Relaxed structures from a DFT study of Si on Ga's site at the As core of the 30° Shockley partial in GaAs (F-43m)

They can include metastable forms and reference structures, such as a clean host or a free molecule. Learned potentials proposed many of the starting structures, and made any amorphous part.

The defect in the dipole's cell (As288Ga287Si, net moment 1 μB), relaxed in r2SCAN:
576
Lattice="21.4436 -19.6645 0.9696 20.3312 19.6645 -0.8532 0 0 16.0337" pbc="T T T"
As 12.496 9.405 -0.361
Ga 28.724 10.219 -0.286
As 17.195 6.131 -0.185
As 24.151 6.122 -0.152
Ga 19.516 6.942 -0.151
Ga 26.457 6.935 -0.205
As 19.493 9.397 -0.163
As 26.427 9.389 -0.208
Ga 14.831 10.215 -0.233
Ga 21.811 10.212 -0.156
As 14.858 12.676 -0.205
Ga 17.253 3.679 -0.12
Ga 24.217 3.669 -0.099
As 21.818 12.668 -0.119
Ga 17.19 13.488 -0.131
Ga 24.129 13.489 -0.149
As 24.182 15.944 -0.061
Ga 15.167 0.403 0.049
Ga 22.025 0.399 0.043
As 17.257 15.944 -0.044
Ga 19.588 16.778 -0.016
As 12.899 -0.428 0.097
Ga 26.86 -2.859 0.235
Ga 12.961 -2.872 0.297
As 31.644 -3.586 0.394
Ga 10.712 -6.268 0.5
Ga 31.624 -6.068 0.494
As 10.687 -3.832 0.534
As 8.391 -7.009 0.592
Ga 6.146 -2.854 0.711
Ga 34.001 -2.808 0.861
As 6.21 -0.397 0.896
Ga 3.948 0.434 0.969
As 41.22 -0.423 1.104
Ga 38.932 0.413 1.163
As 4.225 2.882 1.208
As 34.162 -0.366 1.281
Ga 6.588 3.673 1.275
As 6.641 6.135 1.373
Ga 34.488 3.746 1.506
As 34.526 6.189 1.536
Ga 8.984 6.925 1.552
Ga 11.329 10.253 1.616
As 11.395 2.768 1.684
As 32.189 2.994 1.675
As 13.679 6.112 1.719
Ga 29.908 6.991 1.672
As 29.892 9.432 1.695
Ga 13.718 3.647 1.792
Ga 27.679 3.675 1.849
As 27.621 6.132 1.79
Ga 16.009 6.935 1.803
As 15.999 9.395 1.784
As 22.969 9.396 1.843
Ga 18.325 10.21 1.838
Ga 25.28 10.21 1.806
As 25.279 12.67 1.839
As 18.431 2.858 1.906
As 25.381 2.854 1.909
Ga 20.744 3.672 1.918
As 20.682 6.125 1.86
Ga 22.995 6.94 1.852
As 18.344 12.668 1.875
Ga 20.664 13.489 1.894
As 9.504 -0.689 1.96
As 23.219 -0.421 2.044
As 30.042 -0.41 1.953
Ga 25.519 0.401 2.007
As 20.72 15.945 1.979
Ga 23.035 16.783 1.958
As 16.269 -0.414 2.099
Ga 11.703 0.339 2.086
Ga 18.569 0.409 2.059
As 18.73 -16.788 2.21
Ga 21.042 -15.957 2.178
As 21.041 -3.686 2.186
Ga 16.409 -2.863 2.208
Ga 23.354 -2.872 2.189
As 21.107 -13.502 2.252
Ga 16.498 -12.67 2.312
Ga 23.427 -12.684 2.262
As 16.503 -10.22 2.334
As 23.45 -10.227 2.289
Ga 18.812 -9.406 2.29
Ga 25.776 -9.415 2.333
As 18.79 -6.953 2.27
As 25.768 -6.958 2.305
Ga 14.161 -6.155 2.346
Ga 21.102 -6.138 2.255
As 14.113 -3.7 2.289
As 28.052 -3.68 2.283
Ga 30.373 -2.822 2.32
Ga 28.094 -6.136 2.377
Ga 32.169 0.653 2.376
As 30.451 -10.261 2.482
Ga 11.878 -9.451 2.463
As 11.87 -7.006 2.491
As 32.795 -6.935 2.535
Si 9.547 -2.963 2.47
Ga 7.262 -6.212 2.62
As 7.306 -3.74 2.679
Ga 35.137 -6.15 2.757
As 35.193 -3.692 2.844
Ga 37.549 -2.89 2.939
Ga 7.497 0.376 2.9
As 2.839 -0.418 2.973
Ga 0.552 0.421 3.034
As 37.789 -0.436 3.149
Ga 35.506 0.365 3.246
As 7.789 2.816 3.28
As 35.616 2.855 3.461
Ga 10.159 3.581 3.608
As 10.162 6.067 3.592
Ga 33.379 6.986 3.561
As 12.495 9.403 3.647
Ga 31.083 3.844 3.69
As 31.05 6.26 3.68
Ga 12.49 6.927 3.696
Ga 28.736 10.209 3.722
As 14.924 2.849 3.839
As 28.841 2.859 3.841
As 17.189 6.124 3.823
Ga 26.464 6.943 3.8
As 19.492 9.393 3.844
As 26.431 9.395 3.8
Ga 14.827 10.219 3.775
As 14.849 12.682 3.805
As 21.916 2.852 3.931
Ga 17.249 3.67 3.89
Ga 24.219 3.668 3.907
As 24.158 6.123 3.854
Ga 19.511 6.938 3.857
Ga 21.809 10.21 3.851
As 21.821 12.667 3.886
Ga 17.182 13.489 3.882
Ga 24.134 13.487 3.862
As 24.192 15.945 3.926
Ga 22.059 0.401 4.037
Ga 28.913 0.378 3.978
As 17.239 15.945 3.975
Ga 19.567 16.778 3.996
As 19.763 -0.417 4.055
As 26.628 -0.423 4.054
Ga 15.071 0.406 4.085
As 22.184 -16.782 4.175
Ga 17.577 -15.965 4.232
Ga 24.513 -15.952 4.185
As 17.574 -3.69 4.21
As 24.53 -3.693 4.217
Ga 19.876 -2.868 4.18
As 12.753 -0.431 4.189
As 17.639 -13.505 4.299
As 24.584 -13.497 4.27
Ga 19.95 -12.684 4.265
Ga 26.918 -12.687 4.333
As 19.966 -10.227 4.291
Ga 15.35 -9.413 4.349
Ga 22.283 -9.411 4.289
As 15.329 -6.964 4.335
As 22.266 -6.957 4.269
Ga 17.633 -6.141 4.276
Ga 24.587 -6.146 4.293
Ga 12.947 -2.871 4.276
Ga 26.848 -2.868 4.251
As 13.05 -10.242 4.438
As 26.951 -10.225 4.351
As 29.299 -6.935 4.407
As 31.66 -3.584 4.399
Ga 29.286 -9.409 4.458
Ga 10.677 -6.186 4.482
Ga 31.63 -6.067 4.5
As 10.63 -3.692 4.473
As 8.387 -7.007 4.615
Ga 6.174 -2.884 4.755
Ga 34.041 -2.846 4.854
As 6.338 -0.43 4.901
Ga 32.254 0.648 4.86
Ga 4.036 0.426 4.968
As 41.155 -0.422 5.13
Ga 38.865 0.415 5.204
As 4.239 2.88 5.21
As 34.377 -0.432 5.276
Ga 6.593 3.678 5.269
As 6.644 6.139 5.371
Ga 34.51 3.75 5.485
As 34.535 6.19 5.544
As 32.227 2.973 5.639
Ga 8.986 6.928 5.556
Ga 11.329 10.255 5.623
As 11.383 2.786 5.709
As 13.677 6.112 5.731
Ga 29.903 6.999 5.712
As 29.891 9.437 5.718
Ga 13.722 3.648 5.81
Ga 27.67 3.68 5.827
As 27.617 6.136 5.799
Ga 16.009 6.935 5.812
As 15.999 9.394 5.789
Ga 18.326 10.207 5.845
Ga 25.269 10.193 5.817
As 30.241 -0.352 5.948
As 18.438 2.856 5.911
As 25.375 2.854 5.918
Ga 20.749 3.67 5.924
As 20.681 6.122 5.867
Ga 22.994 6.932 5.858
As 22.96 9.385 5.851
As 25.258 12.644 5.854
As 18.345 12.664 5.879
Ga 20.665 13.487 5.898
Ga 18.601 0.407 6.037
Ga 25.483 0.4 6.044
As 20.723 15.943 5.975
Ga 23.039 16.783 5.955
As 16.312 -0.422 6.056
As 23.194 -0.424 6.069
As 18.715 -16.786 6.223
Ga 21.031 -15.955 6.19
As 21.038 -3.688 6.199
Ga 16.403 -2.873 6.199
Ga 23.35 -2.874 6.201
Ga 11.624 0.383 6.25
As 21.101 -13.499 6.263
Ga 16.504 -12.668 6.318
Ga 23.421 -12.676 6.272
As 16.505 -10.218 6.345
As 23.45 -10.22 6.298
Ga 18.813 -9.405 6.301
Ga 25.777 -9.408 6.343
As 18.789 -6.953 6.284
As 25.776 -6.949 6.314
Ga 14.166 -6.165 6.341
Ga 21.1 -6.14 6.266
As 14.105 -3.714 6.269
As 28.074 -3.66 6.288
Ga 30.401 -2.785 6.318
Ga 11.878 -9.451 6.443
As 11.87 -7.008 6.441
Ga 28.105 -6.122 6.383
As 30.451 -10.26 6.489
As 32.791 -6.933 6.545
Ga 7.228 -6.222 6.643
Ga 9.505 -2.993 6.622
As 7.223 -3.783 6.731
Ga 35.131 -6.148 6.776
As 35.177 -3.689 6.879
As 2.843 -0.415 6.941
Ga 37.527 -2.877 6.959
Ga 0.561 0.423 7.007
Ga 7.337 0.442 6.987
As 9.511 -0.605 7.25
As 37.703 -0.417 7.203
Ga 35.408 0.445 7.335
As 7.755 2.859 7.299
As 35.598 2.903 7.483
Ga 10.15 3.604 7.63
As 10.154 6.083 7.603
Ga 33.373 6.988 7.568
Ga 31.085 3.725 7.676
As 31.07 6.177 7.679
Ga 12.489 6.934 7.705
As 12.495 9.407 7.655
Ga 28.724 10.219 7.734
As 14.95 2.853 7.846
As 28.812 2.883 7.839
As 17.197 6.133 7.831
Ga 26.457 6.933 7.812
As 26.427 9.385 7.809
Ga 14.831 10.215 7.782
As 14.857 12.676 7.811
Ga 28.998 0.438 7.912
As 21.914 2.85 7.942
Ga 17.263 3.682 7.895
Ga 24.218 3.668 7.917
As 24.151 6.121 7.864
Ga 19.517 6.941 7.865
As 19.49 9.394 7.853
Ga 21.806 10.207 7.86
As 21.807 12.661 7.897
Ga 17.189 13.488 7.885
Ga 24.116 13.478 7.871
As 24.139 15.932 7.947
As 26.698 -0.411 8.032
As 17.253 15.943 7.971
Ga 19.583 16.778 7.999
As 12.971 -0.456 8.132
As 19.735 -0.417 8.074
Ga 15.218 0.415 8.059
Ga 22.033 0.398 8.057
As 22.187 -16.781 8.178
Ga 17.576 -15.957 8.249
Ga 24.516 -15.95 8.189
As 17.557 -3.688 8.217
As 24.538 -3.685 8.224
Ga 19.864 -2.868 8.188
As 17.637 -13.499 8.312
As 24.585 -13.496 8.272
Ga 19.948 -12.681 8.276
Ga 26.921 -12.694 8.338
As 19.967 -10.224 8.302
Ga 22.284 -9.408 8.3
As 15.316 -6.963 8.346
As 22.27 -6.953 8.278
Ga 17.622 -6.141 8.286
Ga 24.592 -6.14 8.301
Ga 12.989 -2.915 8.295
Ga 26.859 -2.859 8.252
As 13.031 -10.228 8.446
As 26.951 -10.23 8.359
Ga 15.339 -9.415 8.358
As 29.295 -6.936 8.417
As 31.644 -3.585 8.411
Ga 29.285 -9.409 8.465
Ga 10.729 -6.306 8.487
Ga 31.625 -6.067 8.511
As 10.758 -3.895 8.475
As 8.394 -7.012 8.619
Ga 6.099 -2.896 8.754
Ga 34.002 -2.807 8.879
As 6.137 -0.425 8.91
Ga 3.897 0.447 8.997
As 41.206 -0.423 9.125
Ga 38.921 0.413 9.182
As 4.218 2.889 9.226
As 34.163 -0.365 9.298
Ga 6.582 3.689 9.297
As 6.637 6.147 9.39
Ga 34.487 3.75 9.526
As 34.524 6.193 9.558
Ga 8.982 6.934 9.571
Ga 11.33 10.256 9.632
As 11.43 2.813 9.694
As 32.189 2.994 9.693
As 13.691 6.132 9.735
Ga 29.908 6.992 9.69
As 29.892 9.432 9.713
As 9.585 -0.622 9.788
Ga 13.747 3.676 9.81
As 27.621 6.132 9.808
Ga 16.019 6.947 9.82
As 16.003 9.403 9.801
Ga 25.271 10.2 9.822
As 18.437 2.858 9.923
As 25.381 2.854 9.926
Ga 20.748 3.671 9.934
Ga 27.678 3.675 9.867
As 20.682 6.124 9.877
Ga 22.994 6.935 9.869
As 22.963 9.389 9.86
Ga 18.328 10.214 9.855
As 18.342 12.67 9.892
As 25.265 12.652 9.855
Ga 20.661 13.488 9.912
As 30.042 -0.409 9.971
Ga 25.519 0.4 10.025
As 20.709 15.943 9.996
Ga 23.022 16.778 9.979
As 16.299 -0.417 10.108
As 23.218 -0.421 10.064
Ga 11.774 0.398 10.063
Ga 18.589 0.409 10.074
As 18.726 -16.787 10.228
Ga 21.037 -15.955 10.196
As 21.036 -3.685 10.205
Ga 16.412 -2.869 10.224
Ga 23.351 -2.872 10.207
As 21.104 -13.5 10.27
Ga 16.497 -12.668 10.331
Ga 23.424 -12.681 10.281
As 23.449 -10.225 10.307
Ga 18.809 -9.404 10.309
As 18.786 -6.952 10.291
As 25.767 -6.957 10.323
Ga 21.099 -6.137 10.273
As 14.121 -3.71 10.31
As 28.052 -3.679 10.3
Ga 30.373 -2.822 10.337
As 16.5 -10.217 10.354
Ga 25.775 -9.413 10.351
Ga 14.161 -6.162 10.362
Ga 28.094 -6.135 10.394
Ga 9.562 -3.012 10.422
Ga 32.169 0.654 10.394
As 30.45 -10.255 10.498
Ga 11.879 -9.448 10.48
As 11.869 -7.009 10.504
As 32.795 -6.933 10.551
Ga 7.235 -6.2 10.637
As 7.256 -3.756 10.694
Ga 35.138 -6.149 10.774
Ga 7.496 0.411 10.795
As 35.194 -3.691 10.861
Ga 37.551 -2.889 10.958
As 2.814 -0.422 10.996
Ga 0.535 0.424 11.056
As 37.786 -0.436 11.171
Ga 35.504 0.366 11.266
As 7.802 2.828 11.285
As 35.615 2.856 11.479
Ga 10.178 3.597 11.623
As 10.165 6.08 11.605
Ga 33.376 6.998 11.584
Ga 31.083 3.846 11.708
As 31.05 6.262 11.698
Ga 12.495 6.936 11.713
As 12.497 9.409 11.664
Ga 28.735 10.222 11.737
As 17.194 6.129 11.841
Ga 26.464 6.945 11.817
As 26.432 9.397 11.815
Ga 14.83 10.223 11.793
As 14.851 12.685 11.823
As 14.935 2.858 11.855
As 21.916 2.853 11.95
As 28.84 2.86 11.859
Ga 17.257 3.675 11.906
Ga 24.218 3.669 11.925
As 24.159 6.123 11.871
Ga 19.515 6.94 11.874
As 19.493 9.395 11.861
Ga 21.809 10.211 11.868
As 21.819 12.668 11.903
Ga 17.184 13.491 11.901
Ga 24.131 13.489 11.875
As 24.182 15.947 11.948
Ga 28.912 0.379 11.996
As 17.242 15.946 11.996
Ga 19.572 16.777 12.02
As 12.792 -0.438 12.146
As 19.762 -0.416 12.08
As 26.627 -0.423 12.073
Ga 15.093 0.413 12.077
Ga 22.058 0.401 12.059
As 22.18 -16.78 12.193
Ga 24.51 -15.95 12.207
As 17.565 -3.687 12.236
As 24.529 -3.693 12.235
Ga 19.871 -2.868 12.201
Ga 17.576 -15.963 12.251
As 17.638 -13.504 12.317
As 24.583 -13.495 12.287
Ga 19.949 -12.683 12.283
As 19.965 -10.226 12.309
Ga 22.281 -9.41 12.308
As 22.265 -6.955 12.287
Ga 17.627 -6.139 12.296
Ga 24.586 -6.146 12.311
Ga 12.945 -2.887 12.3
Ga 26.848 -2.867 12.268
Ga 26.917 -12.684 12.354
As 26.951 -10.223 12.369
Ga 15.346 -9.408 12.37
As 15.322 -6.959 12.359
As 29.3 -6.934 12.425
As 31.661 -3.584 12.416
As 13.043 -10.227 12.465
Ga 29.286 -9.407 12.477
Ga 10.682 -6.158 12.494
Ga 31.631 -6.067 12.517
As 10.654 -3.696 12.503
As 8.389 -6.995 12.622
Ga 6.164 -2.889 12.739
As 6.38 -0.428 12.847
Ga 34.042 -2.846 12.872
Ga 32.253 0.648 12.878
Ga 4.068 0.42 12.955
As 41.155 -0.423 13.156
Ga 38.866 0.415 13.226
As 4.246 2.876 13.222
As 34.376 -0.432 13.295
Ga 6.599 3.674 13.285
As 6.648 6.136 13.385
Ga 34.509 3.752 13.502
As 34.535 6.193 13.562
Ga 8.99 6.927 13.575
Ga 11.33 10.255 13.642
As 11.402 2.809 13.71
As 32.227 2.974 13.656
As 13.685 6.123 13.747
Ga 29.903 7.005 13.728
As 29.89 9.443 13.733
Ga 13.73 3.662 13.824
Ga 27.67 3.682 13.845
As 27.617 6.139 13.816
Ga 16.014 6.943 13.828
As 16.003 9.4 13.807
Ga 25.271 10.198 13.831
As 18.435 2.857 13.931
As 25.374 2.855 13.936
Ga 20.747 3.67 13.943
As 20.681 6.123 13.885
Ga 22.994 6.934 13.875
As 22.962 9.388 13.868
Ga 18.33 10.212 13.863
As 25.262 12.649 13.866
As 18.35 12.668 13.898
Ga 20.67 13.49 13.917
As 30.241 -0.352 13.965
As 20.736 15.946 14
Ga 23.056 16.785 13.98
As 16.291 -0.417 14.079
As 23.192 -0.423 14.09
Ga 11.616 0.389 14.136
Ga 18.585 0.407 14.059
Ga 25.482 0.401 14.063
As 18.715 -16.786 14.241
Ga 21.032 -15.955 14.209
As 21.037 -3.686 14.218
Ga 16.392 -2.867 14.229
Ga 23.349 -2.873 14.219
As 21.102 -13.5 14.28
Ga 16.504 -12.666 14.337
Ga 23.422 -12.677 14.291
As 23.451 -10.221 14.315
Ga 18.812 -9.403 14.319
As 18.787 -6.951 14.302
As 25.776 -6.949 14.331
Ga 21.099 -6.138 14.285
As 14.091 -3.701 14.311
As 28.075 -3.66 14.304
Ga 30.401 -2.785 14.335
As 16.503 -10.216 14.364
Ga 25.778 -9.408 14.362
Ga 14.156 -6.152 14.365
Ga 28.105 -6.122 14.401
As 30.453 -10.261 14.506
Ga 11.87 -9.424 14.473
As 11.853 -6.974 14.477
As 32.792 -6.933 14.563
Ga 7.229 -6.204 14.647
Ga 9.515 -2.956 14.584
As 7.236 -3.765 14.723
Ga 35.132 -6.147 14.794
As 35.178 -3.689 14.897
As 2.879 -0.414 14.945
Ga 7.402 0.426 14.948
Ga 37.529 -2.878 14.978
As 9.575 -0.588 15
Ga 0.587 0.421 15.02
As 37.704 -0.418 15.223
As 7.763 2.849 15.308
Ga 35.409 0.444 15.353
As 35.599 2.902 15.499
Ga 10.15 3.587 15.639
As 10.158 6.072 15.619
Ga 33.372 6.991 15.584
Ga 31.085 3.726 15.693
As 31.07 6.179 15.695
Ga 12.488 6.931 15.723
Ga 28.999 0.438 15.929
As 14.939 2.848 15.864
As 28.813 2.883 15.856
As 26.699 -0.411 16.048
As 21.912 2.851 15.96
As 19.724 -0.416 16.094
As 22.195 -16.783 16.193
Ga 24.524 -15.955 16.204
As 17.557 -3.684 16.238
As 24.54 -3.685 16.24
Ga 19.863 -2.866 16.207
Ga 17.578 -15.959 16.266
As 17.638 -13.501 16.328
As 24.589 -13.5 16.288
Ga 19.949 -12.682 16.293
As 19.969 -10.225 16.317
Ga 22.285 -9.408 16.316
As 22.272 -6.953 16.294
Ga 17.62 -6.137 16.304
Ga 24.593 -6.14 16.318
Ga 26.926 -12.7 16.356
As 26.953 -10.234 16.376
Ga 15.339 -9.411 16.377
As 15.313 -6.958 16.364
As 29.296 -6.937 16.434
As 13.031 -10.223 16.463
Ga 29.286 -9.412 16.483
